Computed properties of K2Cd2F4BrCl (I4mm)

K2Cd2F4BrCl was derived from RbCdF2Cl (P4mm; itself a constructed crystal) by replacing 50% of the Cl by Br in an ordered pattern, then replacing Rb by K.

Method
The geometry is from r2SCAN (our DFT code, 500 eV cutoff) under symmetry constraints. Single-point runs followed with the hybrid HSE06 (VASP). Values from PBEsol (our DFT code) follow a separate relaxation.

Computing times, on virtual CPUs of a shared AMD EPYC server
Method | k-points | One run
r2SCAN (our DFT code) | 4×4×4 | 44 s on 1 CPU
PBEsol (our DFT code) | 4×4×4 | 30 s on 1 CPU
r2SCAN+D4 (our DFT code) | 4×4×4 | 27 s on 1 CPU
Hartree-Fock (VASP) | 2×2×2 | not given
HSE06 (VASP) | 2×2×2 | not given
HSE06+BSE (VASP) | 4×4×4 | not given
One run is the wall time to compute the 10-atom cell from scratch, at fixed geometry with those k-points, plus any analysis of its bands, orbitals and charges, which differs between methods. The time of a method with +BSE in its name includes its semilocal bands and screening, but not the run whose gap it borrows.

The formation energy's elemental references include the Br2 molecule.

Structure
{"space_group": "I4mm (No. 107)", "abc_angstrom": [5.988, 5.988, 12.24], "angles": [90, 90, 90], "sites": [["F", "8c", 0.2517, 0.2517, 0.1381], ["Br", "2a", 0, 0, 0.3988], ["Cl", "2a", 0, 0, 0.9002], ["K", "4b", 0, 0.5, 0.0058], ["Cd", "2a", 0, 0, 0.187], ["Cd", "2a", 0, 0, 0.6964]]}

Properties
Band gap (eV): r2SCAN gives 3.71, HSE06 gives 4.58, PBEsol gives 3.06
Formation energy (eV/atom): r2SCAN gives −2.340, PBEsol gives −2.085
Volume per atom (Å³): r2SCAN gives 21.95, PBEsol gives 21.82
Mean static permittivity: r2SCAN gives 5.3, PBEsol gives 5.7
Bulk modulus (GPa): PBEsol gives 31
Harmonic-mean electron mass (m_e): r2SCAN gives 0.428, PBEsol gives 0.408

In r2SCAN the gap is direct; the valence edge is mainly Br p and Cl p; the conduction edge is mainly Cd s and K s. Hartree-Fock typically makes a semiconductor's gap 5.9 eV too wide. Hartree-Fock in the program VASP disagrees on the band gap, giving 12.06 eV. The machine-learned potential SevenNet-0 disagrees on the volume per atom, giving 23.72 Å³. Excitons were added by the Bethe-Salpeter equation (HSE06+BSE, in VASP), on PBEsol bands moved rigidly to the gap of HSE06. The equation's k-mesh and limited bands can put its refractive index 5% off, or 10% near the absorption edge. HSE06's gap is often 1 to 3 eV too narrow in a wide-gap crystal, and about 1 eV in a thin film, which puts the excitons too low by as much, and an index up to 15% too high. In HSE06+BSE, the mean refractive index at 589 nm is 1.74.

Stability
At 0 K, r2SCAN finds no imaginary vibration at the zone centre.